Relaxed structures from a DFT study of an O vacancy near the interface of HfO2/SiO2 on Si0.75Ge0.25(001) strained to Si

They can include metastable forms and reference structures, such as a clean host or a free molecule. Learned potentials proposed many of the starting structures, and made any amorphous part.

A periodic cell (Ge44H8Hf66O259Si200, charge +2), relaxed in HSE06:
577
Lattice="10.8885 10.8885 0 -10.8885 10.8885 0 1.0626 -0.3853 38.1647" pbc="T T T"
O -8.045 13.647 0.098
O 2.843 13.647 0.097
O -2.569 8.13 0.153
Si -1.411 9.268 0.218
Si -6.845 14.744 0.237
Si 4.043 14.744 0.235
O -2.571 19.02 0.152
Si -1.411 20.155 0.217
Si 1.595 1.744 0.336
Si 2 7.062 0.303
Si -6.821 9.389 0.292
Si 4.07 9.389 0.295
Si 1.595 12.632 0.335
Si 1.998 17.949 0.299
Si -3.68 6.981 0.414
Si -3.681 17.87 0.414
Si -1.753 3.564 0.505
Si -3.394 12.686 0.507
Si 7.495 12.687 0.506
Si -1.755 14.452 0.505
Si 0.248 8.139 1.516
Si 0.247 19.026 1.515
Si 3.062 5.501 1.648
Ge -5.302 8.181 1.641
Ge 5.588 8.18 1.644
Ge -8.064 10.943 1.555
Si -2.383 10.934 1.65
Ge 2.825 10.943 1.556
Si 8.506 10.933 1.648
Si -5.216 13.661 1.627
Si 5.673 13.661 1.626
Si 3.06 16.389 1.646
Ge -2.585 5.385 1.748
Ge -2.585 16.273 1.747
Ge 0.063 2.754 1.773
Ge 0.062 13.641 1.772
Si -6.596 12.258 2.945
Si 4.293 12.258 2.945
Ge 1.549 4.211 3.006
Si -1.076 6.784 2.965
Si -9.374 9.524 2.98
Si 1.515 9.525 2.982
Ge -3.878 9.613 2.984
Ge 7.013 9.612 2.984
Ge 1.547 15.101 3.005
Si -1.077 17.672 2.964
Si -3.98 4.094 3.145
Si -6.559 6.802 3.113
Si 4.331 6.8 3.116
Si -3.98 14.983 3.145
Si -1.125 1.29 3.179
Si -1.127 12.179 3.182
Si -2.546 2.713 4.429
Si 0.193 5.505 4.446
Si -7.982 8.201 4.374
Ge -2.486 8.154 4.35
Si 2.908 8.2 4.376
Si -5.283 10.931 4.386
Si 5.606 10.93 4.385
Ge -7.959 13.621 4.362
Si -2.549 13.605 4.432
Ge 2.929 13.62 4.359
Si 0.191 16.395 4.446
Ge -2.485 19.04 4.352
Si -5.246 5.474 4.521
Si 5.644 5.471 4.525
Si -10.634 10.843 4.479
Si 0.253 10.844 4.48
Si 1.585 1.366 5.809
Si -1.162 4.094 5.784
Si 4.255 4.101 5.79
Si -3.852 6.831 5.826
Si 7.038 6.828 5.83
Si 1.562 6.854 5.757
Si -6.612 9.549 5.774
Si -1.152 9.517 5.776
Si 4.279 9.548 5.774
Si -3.921 12.26 5.758
Si 1.583 12.257 5.809
Si 6.973 12.256 5.754
Si -1.165 14.986 5.787
Si 4.252 14.992 5.785
Si 1.559 17.745 5.755
Si -1.149 20.403 5.775
Ge -2.538 10.893 7.135
Ge 8.351 10.886 7.135
Ge 5.609 13.608 7.146
Si 0.205 2.733 7.163
Si -2.486 5.472 7.175
Ge 2.902 5.48 7.163
Ge 0.177 8.149 7.176
Si -5.237 8.197 7.166
Si 5.652 8.194 7.169
Si -7.93 10.93 7.177
Si 2.959 10.93 7.172
Ge -5.285 13.604 7.16
Si 0.202 13.623 7.162
Si -2.487 16.36 7.185
Ge 2.895 16.367 7.158
Ge 0.177 19.038 7.18
Si -1.155 1.363 8.519
Ge -3.897 4.122 8.544
Si 1.541 4.103 8.548
Si -6.58 6.817 8.533
Si 4.313 6.818 8.545
Ge 1.56 9.571 8.549
Si -1.158 12.259 8.523
Si 1.53 14.999 8.549
Si -1.171 6.796 8.6
Si -3.89 9.543 8.558
Si 7.004 9.533 8.562
Ge -9.327 9.572 8.556
Si -6.608 12.255 8.603
Si 4.289 12.261 8.585
Ge -3.898 15.007 8.553
Si -1.171 17.691 8.608
Si 2.93 2.793 9.918
Si 0.213 5.449 9.948
Si -5.273 5.471 9.94
Si -2.534 8.194 9.934
Si -5.204 10.911 9.947
Si 0.139 10.898 9.914
Si 5.685 10.913 9.931
Si 11.024 10.897 9.922
Ge 8.358 13.583 9.944
Si 2.935 13.683 9.893
Si 5.619 5.47 9.951
Ge -7.93 8.165 9.956
Ge 2.958 8.177 9.959
Si 8.352 8.188 9.955
Ge -2.533 13.581 9.958
Si 0.197 16.336 9.96
Si 1.546 12.29 11.13
Si 1.532 1.397 11.155
Si -1.168 4.097 11.27
Si -3.922 6.845 11.262
Si 1.556 6.809 11.334
Si 6.975 6.827 11.287
Si -6.523 9.544 11.292
Si -1.203 9.549 11.348
Si 4.367 9.565 11.288
Si -1.195 15.002 11.292
Si 4.287 15.008 11.347
Si 1.552 17.697 11.337
Si 4.299 4.114 11.363
Si 9.688 9.553 11.364
Si -3.892 12.226 11.408
Si 7 12.226 11.389
Ge -7.942 10.979 12.507
Ge 2.95 11.003 12.509
Ge 0.167 13.547 12.548
Ge 0.162 2.666 12.593
Ge -2.536 5.498 12.625
Si 2.974 5.541 12.711
Si 0.2 8.194 12.678
Ge 5.674 8.192 12.744
Si 5.632 13.605 12.73
Ge -2.578 16.355 12.699
Si 2.958 16.413 12.716
Si 0.192 19.067 12.691
Ge -5.205 8.181 12.765
Si -2.556 10.854 12.81
Si 8.328 10.876 12.815
Si -5.234 13.621 12.767
Ge 1.584 4.078 13.918
Si -9.261 9.594 13.886
Si 1.637 9.603 13.878
Ge 1.54 14.968 13.909
Si 6.984 15.007 14.047
Si -1.163 6.85 14.053
Si -6.603 12.201 14.058
Si -1.122 12.204 14.06
Si 4.276 12.233 14.086
Si 9.744 12.208 14.125
Si -1.17 17.737 14.073
Si 4.23 6.924 14.19
Si -3.923 14.985 14.178
Si 4.209 17.799 14.202
Ge 7.02 9.524 14.335
Ge -3.857 9.507 14.369
Si 2.67 2.486 15.242
Si 0.03 5.243 15.217
Si -0.018 16.098 15.242
Si 0.56 0.186 15.329
Si -2.202 3.067 15.272
Si 3.254 8.782 15.347
Si 0.54 11.073 15.301
Si 2.622 13.395 15.251
Si -2.195 13.834 15.323
Si -5.014 5.729 15.36
Si -7.643 8.781 15.365
Si -5.836 10.419 15.402
Si 5.05 10.426 15.388
Si 5.835 5.773 15.455
Si -2.652 7.788 15.633
Si 8.236 7.846 15.616
O 1.564 1.398 15.766
O -1.092 4.147 15.803
O 1.56 12.269 15.77
O -1.111 14.983 15.804
O 7.063 6.756 15.891
O -3.859 6.713 15.956
H 0.757 5.871 16.339
H 0.738 16.713 16.355
O 3.176 3.243 16.588
O 3.021 14.175 16.646
O 0.293 10.25 16.704
O -2.69 13.016 16.654
O 8.006 13.384 16.734
O 0.313 21.155 16.742
O 2.491 8.682 16.83
H -5.604 10.85 16.811
H 5.297 10.852 16.798
O 5.228 15.985 16.802
O 2.473 19.524 16.843
O 5.121 5.447 16.888
O -1.949 7.989 17.109
O -2.012 19.019 17.109
Si 1.296 9.403 17.674
Si 1.273 20.236 17.698
O -4.439 14.387 17.937
Si 2.735 3.341 18.131
Si -3.084 13.54 18.13
Si 2.365 14.286 18.112
O 0.854 14.815 18.143
O -0.97 16.814 18.148
O -0.756 5.893 18.238
Si 8.383 13.421 18.247
O 1.275 4.067 18.26
Si -5.511 15.537 18.256
Si 4.887 15.753 18.291
Si -1.147 18.412 18.346
Si -1.044 7.498 18.363
O 0.367 8.278 18.385
O 0.312 19.116 18.36
O -1.262 3.339 18.7
O -8.176 12.754 18.748
O -1.789 14.357 18.678
O 3.932 4.175 18.826
O 1.987 10.348 18.797
Si -0.543 15.391 18.799
O 3.443 15.404 18.787
Si -0.113 4.566 18.897
O -8.929 10.233 18.864
O 2.654 12.924 18.886
O -3.513 12.347 19.108
O 7.407 12.637 19.185
O 6.069 15.877 19.309
O 6.058 5.533 19.423
Si -8.796 11.617 19.697
Si 2.049 11.674 19.728
O -1.856 7.748 19.762
O -1.911 18.676 19.775
O 0.593 1.26 20.06
O 6.649 10.198 20.113
O 0.532 12.14 20.067
O -4.255 10.034 20.158
O -0.221 15.624 20.347
Si -3.403 11.409 20.41
O -0.013 4.758 20.463
O 9.114 11.294 20.495
Si 7.505 11.527 20.459
O -1.8 11.156 20.591
Si -4.458 5.011 20.968
O -7.943 11.449 21.042
Si -4.494 16.091 20.972
O 2.916 11.46 21.059
Si -0.481 1.055 21.221
O -3.012 4.383 21.196
Si -0.541 11.917 21.228
O -3.07 15.437 21.311
O -4.502 6.555 21.438
Si -1.702 7.967 21.36
Hf 5.993 8.837 21.427
Si -1.702 18.894 21.372
Hf -4.939 8.764 21.483
O 6.373 6.693 21.637
O 5.249 14.979 21.59
O -5.619 15.081 21.584
O -0.532 19.855 21.728
O 3.237 5.773 21.82
O -6.796 8.179 21.813
O -0.56 8.925 21.791
O -3.856 12.069 21.801
O 7.066 12.177 21.833
O 3.244 16.62 21.807
Hf -1.123 4.463 22.031
O 4.167 8.241 22.024
Hf -1.173 15.357 22.005
O -0.824 2.43 22.063
O -0.872 13.308 22.063
O -1.595 6.534 22.165
O -3.061 8.485 22.179
O 7.841 8.602 22.17
O -1.58 17.487 22.219
O 2.867 3.144 22.335
O 1.565 7.733 22.288
O 1.527 18.565 22.297
Si 3.88 4.385 22.351
O 2.836 14.023 22.351
Si 3.868 15.241 22.372
Si 3.02 7.206 22.52
O 0.101 11.155 22.505
O 10.986 11.153 22.501
Si 3.004 18.076 22.471
O -5.533 10.248 22.747
O 5.434 10.267 22.736
Hf -7.732 11.92 22.95
Hf 3.132 11.921 22.987
O 0.418 4.818 23.328
Hf 0.689 9.233 23.297
O 0.392 15.706 23.306
Hf 0.691 20.106 23.277
O -8.299 9.938 23.427
Hf -3.295 6.652 23.455
O 2.589 9.953 23.454
Hf -3.318 17.528 23.476
Hf -4.32 11.718 23.699
Hf 6.575 11.74 23.733
O -5.992 12.827 23.755
O 4.897 12.839 23.753
O 1.583 1.806 23.868
O -4.412 5.027 23.924
O 1.56 12.698 23.887
O 3.835 4.618 24.003
O 3.828 15.502 24.009
O -4.417 15.907 23.977
Hf -0.447 1.528 24.145
O -2.018 4.854 24.073
O -5.022 7.628 24.053
Hf -0.471 12.42 24.132
O -2.033 15.753 24.099
O 3.369 18.138 24.142
O 3.351 7.224 24.191
O 5.881 7.612 24.206
O -2.5 12.86 24.157
O 8.409 12.862 24.166
Hf -6.473 9.226 24.329
Hf 4.448 9.189 24.286
Hf 1.825 14.714 24.349
Hf 1.861 3.816 24.354
O 0.571 7.811 24.814
O 0.571 18.714 24.812
Hf -0.455 6.018 24.915
O -2.167 7.418 24.919
O -0.251 10.597 24.9
O 10.65 10.595 24.9
Hf -0.475 16.922 24.897
O -2.169 18.324 24.937
Hf 5.045 5.918 25.15
O -4.673 10.135 25.062
O 6.208 10.157 25.07
Hf 5.044 16.824 25.108
O -7.179 11.198 25.221
O 3.704 11.242 25.214
Hf -3.396 14.493 25.169
Hf 7.495 14.502 25.153
O 0.125 3.064 25.422
O 0.104 13.958 25.42
O 1.384 5.476 25.636
O 1.372 16.373 25.615
O -4.311 12.547 25.699
O 6.575 12.573 25.698
Hf -6.341 13.068 25.892
Hf 4.537 13.088 25.898
O 5.589 14.916 26.035
O 2.721 2.99 26.053
O 2.709 13.894 26.05
O -5.308 14.886 26.069
Hf 2.162 7.314 26.175
O -7.178 8.76 26.204
O 3.71 8.78 26.177
Hf 2.15 18.198 26.17
O -4.202 6.285 26.44
O 6.698 6.254 26.485
O 3.759 16.915 26.63
O 3.76 6.03 26.665
O -2.284 9.756 26.673
O 8.599 9.762 26.683
O -1.111 5.992 26.77
O -1.104 16.882 26.768
Hf -2.59 7.583 26.942
Hf 8.296 7.573 26.947
Hf -4.067 10.635 26.932
Hf 6.81 10.625 26.942
O 1.456 0.766 27.016
O -2.904 3.76 27.041
O 1.279 9.112 27.028
Hf -0.366 10.419 26.959
Hf 10.517 10.416 26.96
O 1.451 11.656 27.008
O 1.278 20 27.033
Hf -7.882 10.459 27.094
Hf 3.01 10.466 27.072
O -2.908 14.632 27.062
O -0.962 1.451 27.193
O -0.967 12.337 27.194
Hf 0.937 2.703 27.34
Hf 0.928 13.59 27.331
O -6.194 11.757 27.507
O 4.698 11.76 27.501
O -4.377 8.805 27.723
O 6.506 8.798 27.725
Hf -4.385 4.919 28.022
Hf -4.375 15.797 28.059
O 1.955 6.905 28.228
O -0.917 7.929 28.177
O 1.947 17.781 28.214
O -0.918 18.818 28.182
O 7.263 12.022 28.342
O -0.509 3.914 28.356
O -3.625 12.016 28.351
O -0.508 14.797 28.359
O 2.247 3.777 28.478
Hf -2.018 13.378 28.544
Hf 8.867 13.386 28.533
O 2.242 14.662 28.473
O -5.973 14.542 28.602
O 4.917 14.535 28.551
Hf 3.372 16.345 28.634
Hf 3.377 5.463 28.655
O -2.882 6.184 28.677
O -2.868 17.059 28.703
Hf -0.948 5.853 28.92
Hf -0.937 16.737 28.918
O -5.674 6.376 28.98
O 5.22 6.377 29.007
O -8.126 9.711 29.041
O 2.765 9.723 29.03
O -0.27 10.321 29.029
O 10.621 10.323 29.028
Hf 0.83 8.503 29.141
Hf 0.826 19.39 29.143
Hf -5.288 12.763 29.373
Hf 5.599 12.767 29.36
O 0.922 1.864 29.506
O 0.918 12.75 29.505
O 7.295 14.364 29.549
Hf -5.118 8.313 29.555
Hf 5.769 8.315 29.56
O -3.588 14.35 29.567
O -5.479 10.466 29.802
O 5.41 10.474 29.797
O 3.734 12.395 30.044
O -7.155 12.387 30.052
O 0.175 6.927 30.264
O 0.184 17.811 30.266
Hf 2.357 2.962 30.367
O -1.618 12.756 30.427
O 9.267 12.763 30.414
Hf 2.351 13.849 30.363
O 2.903 5.091 30.533
O -3.511 8.194 30.539
O 7.381 8.203 30.538
O 2.915 15.978 30.518
Hf -7.268 10.357 30.687
Hf 3.618 10.363 30.679
Hf 0.004 11.366 30.746
Hf 10.892 11.369 30.745
O -1.348 4.654 30.904
O -1.347 15.538 30.908
O -6.475 8.468 31.05
O 4.409 8.476 31.049
O 0.895 9.349 31.043
O 0.887 20.239 31.044
O -5.037 13.383 31.402
O 5.849 13.394 31.39
Hf -2.959 14.126 31.566
Hf 7.925 14.13 31.554
O 1.947 11.734 31.748
O 1.944 0.841 31.753
O 1.059 3.683 31.812
O 1.061 14.577 31.81
Si -0.308 4.492 32.121
Si -3.174 8.397 32.105
Si 7.715 8.4 32.105
Si -0.307 15.382 32.125
O 3.505 3.376 32.223
O -3.815 4.921 32.24
O 3.504 14.266 32.218
O -3.818 15.806 32.244
Hf 0.273 7.86 32.314
Hf 0.273 18.748 32.315
O 2.399 7.207 32.417
O -1.715 7.835 32.358
O -1.01 10.979 32.434
O 9.875 10.99 32.429
O 2.401 18.095 32.414
O -1.714 18.725 32.358
O -3.419 9.943 32.475
O 7.468 9.945 32.476
Hf 2.518 5.181 32.621
Hf 2.52 16.071 32.614
Si -6.061 13.48 32.674
Si 4.829 13.483 32.667
O 0.354 5.805 32.77
O -7.676 9.832 32.848
O 3.21 9.835 32.847
O -3.076 12.585 32.785
O 7.806 12.59 32.775
O 0.354 16.695 32.773
O -4.382 7.584 32.92
O 6.506 7.585 32.916
O -6.636 11.995 33.023
O 4.255 11.997 33.015
O 4.73 5.948 33.101
Hf -6.83 7.944 33.129
Hf 4.054 7.948 33.129
Si -2.478 11.127 33.086
Si 8.406 11.134 33.081
Si -8.146 11.355 33.145
Si 2.745 11.359 33.14
O 4.732 16.834 33.099
O -1.121 3.58 33.223
O -1.119 14.467 33.226
Si -4.508 5.933 33.254
Si 6.378 5.935 33.254
O -5.462 14.19 34.01
O 5.427 14.19 34.005
O 0.295 8.709 34.1
O 0.295 19.6 34.1
O 1.92 0.776 34.458
O 1.922 11.669 34.453
O 2.441 5.195 34.577
O 2.444 16.083 34.569
O -3.701 5.833 34.664
O -2.628 10.944 34.706
O 8.26 10.952 34.701
O -3.703 16.726 34.664
Si -0.907 3.422 34.887
Si -0.907 14.309 34.89
O 3.416 7.602 34.977
O 3.418 18.488 34.975
O 0.619 2.872 35.226
O 0.62 13.762 35.229
O -1.259 4.897 35.427
O -1.627 7.451 35.408
O -2.093 13.373 35.417
O 8.793 13.378 35.415
O -1.263 15.783 35.429
O -1.626 18.339 35.408
O 3.484 2.519 35.487
Si -0.135 8.126 35.534
O 3.485 13.41 35.485
Si -5.78 13.665 35.539
Si 5.109 13.668 35.536
Si -0.133 19.013 35.533
Si 1.953 1.944 35.593
Si -2.401 6.047 35.626
Si 2.44 6.441 35.603
Si 1.954 12.834 35.591
Si -2.403 16.936 35.626
Si 2.441 17.326 35.599
Si -3.084 12.115 35.719
Si 7.804 12.12 35.718
O -4.694 12.442 35.661
O 6.195 12.445 35.659
O 0.936 6.97 35.88
O 0.936 17.855 35.874
O -0.077 9.192 36.787
O -5.45 14.652 36.796
O 5.438 14.653 36.793
O -0.074 20.077 36.787
O 1.864 1.248 37.049
O 1.867 12.135 37.047
O 2.841 5.868 37.072
O -3.017 5.976 37.124
O 2.842 16.755 37.068
O -3.019 16.866 37.123
O -2.776 11.659 37.226
O 8.114 11.662 37.224
H -0.203 3.618 37.349
H -5.109 9.579 37.25
H 5.784 9.579 37.254
H -0.203 14.504 37.349
O -6.871 7.908 37.984
O 4.019 7.908 37.987
